Relaxed structures: C2/m NbTe2(10-1) on I-42d AgAlTe2(110)

2 cells of NbTe2(10-1) on 2 of AgAlTe2(110), with [010] along [1-11]; the film is strained by +2.9% and −1.8% in the plane and −0.4% along its normal. The learned potential PET-MAD placed the film on the substrate, for up to three pairs of terminations. DFT then relaxed up to 6 Å on each side of the interface, with the rest of the substrate held and the rest of the film rigid, and the same atoms of each slab alone.

The interface (18 Ag, 18 Al, 18 Nb and 72 Te atoms), relaxed in r2SCAN+rVV10:
126
Lattice="7.5008 0 0 3.2092 14.3747 0 0 0 50.4" pbc="T T F"
Te 7.702 2.845 7.631
Te 5.556 10.032 7.631
Te 2.62 6.29 8.278
Te 7.975 13.478 8.278
Ag 7.16 0.499 8.9
Al 2.142 3.804 8.893
Ag 5.014 7.686 8.9
Al 7.497 10.992 8.893
Ag 6.844 3.458 10.181
Ag 4.699 10.646 10.181
Te 3.977 2.705 10.369
Te 9.332 9.892 10.369
Al 3.734 0.082 10.457
Al 9.089 7.269 10.457
Te 6.652 6.293 10.604
Te 4.506 13.481 10.604
Te 2.865 6.362 12.592
Te 8.22 13.549 12.592
Al 0 0 12.683
Ag 2.677 3.594 12.683
Al 5.355 7.187 12.683
Ag 8.033 10.781 12.683
Te 7.579 2.622 12.774
Te 5.434 9.81 12.774
Te 6.507 6.216 14.833
Te 4.361 13.403 14.833
Ag 3.75 0 14.924
Al 6.428 3.594 14.924
Ag 1.605 7.187 14.924
Al 4.282 10.781 14.924
Te 3.938 2.768 15.015
Te 9.293 9.956 15.015
Te 7.688 2.768 17.074
Te 5.542 9.956 17.074
Ag 0 0 17.165
Al 2.677 3.594 17.165
Ag 5.355 7.187 17.165
Al 8.033 10.781 17.165
Te 2.756 6.216 17.256
Te 8.111 13.403 17.256
Te 3.829 2.622 19.315
Te 9.184 9.81 19.315
Al 3.75 0 19.406
Ag 6.428 3.594 19.406
Al 1.605 7.187 19.406
Ag 4.282 10.781 19.406
Te 6.615 6.362 19.496
Te 4.469 13.549 19.496
Al 0.029 0.056 21.628
Te 2.871 6.386 21.596
Al 5.379 7.204 21.644
Te 8.252 13.554 21.576
Ag 2.674 3.599 21.659
Te 5.463 9.826 21.695
Ag 8.09 10.763 21.701
Te 7.544 2.675 21.759
Te 4.471 13.461 23.717
Te 6.557 6.227 23.778
Al 4.236 10.847 23.788
Al 6.329 3.602 23.918
Te 3.897 2.574 23.95
Te 9.334 9.798 23.997
Ag 1.836 6.816 24.204
Ag 7.305 14.021 24.2
Al 2.29 3.982 25.423
Al 7.801 11.311 25.429
Ag 6.987 0.202 25.465
Ag 4.874 7.468 25.57
Te 5.518 10.183 25.93
Te 7.537 2.884 26.113
Te 2.784 6.104 26.684
Te 8.121 13.415 26.754
Te 7.67 8.774 28.705
Te 3.905 8.812 28.787
Te 5.763 11.771 29.979
Nb 2.047 7.188 30.061
Nb 5.8 7.268 30.107
Te 9.525 11.496 30.171
Te 7.664 5.213 30.291
Te 3.97 5.225 30.369
Nb 7.301 9.92 31.334
Nb 4.251 9.919 31.386
Te 3.811 14.318 32.093
Te 7.575 14.32 32.084
Te 2.035 8.194 32.452
Te 5.809 7.969 32.649
Nb 5.726 12.288 32.682
Nb 9.475 12.273 32.702
Te 2.353 3.111 33.066
Te 6.107 3.11 33.072
Te 7.59 10.748 34.045
Te 3.864 10.753 34.062
Nb 0.497 1.676 34.473
Nb 4.241 1.681 34.469
Te 4.108 5.766 34.58
Te 7.87 5.775 34.574
Te 5.605 13.993 35.059
Te 9.356 13.993 35.059
Nb 2.262 4.075 35.823
Nb 6.012 4.075 35.823
Te 2.124 8.508 36.598
Te 5.875 8.508 36.598
Te 4.162 2.345 37.068
Te 7.913 2.345 37.068
Nb 4.03 6.46 37.169
Nb 7.78 6.46 37.169
Te 3.93 11.655 37.605
Te 7.681 11.655 37.605
Te 2.158 5.013 38.554
Te 5.909 5.013 38.554
Nb 5.812 10.203 38.984
Nb 9.563 10.203 38.984
Te 5.719 14.323 39.049
Te 9.47 14.323 39.049
Te 3.95 8.135 39.591
Te 7.701 8.135 39.591
Nb 3.859 12.585 40.309
Nb 7.609 12.585 40.309
Te 4.354 2.823 41.434
Te 8.104 2.823 41.434
Nb 2.477 0.818 41.523
Nb 6.227 0.818 41.523
Te 5.739 10.876 41.58
Te 9.489 10.876 41.58
Te 3.818 13.733 42.969
Te 7.568 13.733 42.969

The strained slab of C2/m NbTe2(10-1) alone (18 Nb and 36 Te atoms), relaxed in r2SCAN+rVV10:
54
Lattice="7.5008 0 0 3.2092 14.3747 0 0 0 28" pbc="T T F"
Te 4.261 8.922 6.892
Te 8.012 8.922 6.892
Nb 2.404 7.4 8.249
Nb 6.154 7.399 8.249
Te 6.077 11.731 8.271
Te 9.829 11.733 8.27
Te 4.27 5.377 8.402
Te 8.021 5.378 8.402
Nb 4.203 10.08 9.583
Nb 7.959 10.082 9.584
Te 0.899 0.038 10.288
Te 4.649 0.037 10.289
Te 2.358 8.222 10.727
Te 6.109 8.223 10.726
Nb 9.769 12.349 10.919
Nb 6.018 12.352 10.918
Te 2.661 3.235 11.24
Te 6.412 3.235 11.239
Te 4.141 10.875 12.3
Te 7.891 10.876 12.3
Nb 0.801 1.791 12.636
Nb 4.553 1.79 12.636
Te 4.416 5.901 12.745
Te 8.166 5.901 12.745
Te 5.91 14.103 13.229
Te 9.66 14.103 13.229
Nb 2.566 4.184 13.993
Nb 6.316 4.184 13.993
Te 2.429 8.618 14.768
Te 6.179 8.618 14.768
Te 0.716 2.454 15.238
Te 4.467 2.454 15.238
Nb 4.334 6.569 15.339
Nb 8.084 6.569 15.339
Te 4.235 11.764 15.775
Te 7.985 11.764 15.775
Te 2.463 5.122 16.724
Te 6.213 5.122 16.724
Te 2.814 0.057 17.218
Te 6.565 0.057 17.218
Nb 2.366 10.312 17.154
Nb 6.117 10.312 17.154
Te 4.254 8.244 17.761
Te 8.005 8.244 17.761
Nb 4.163 12.694 18.479
Nb 7.913 12.694 18.479
Te 0.907 2.933 19.604
Te 4.658 2.933 19.604
Nb 2.781 0.927 19.693
Nb 6.532 0.927 19.693
Te 6.043 10.986 19.75
Te 9.793 10.986 19.75
Te 4.122 13.843 21.138
Te 7.872 13.843 21.138
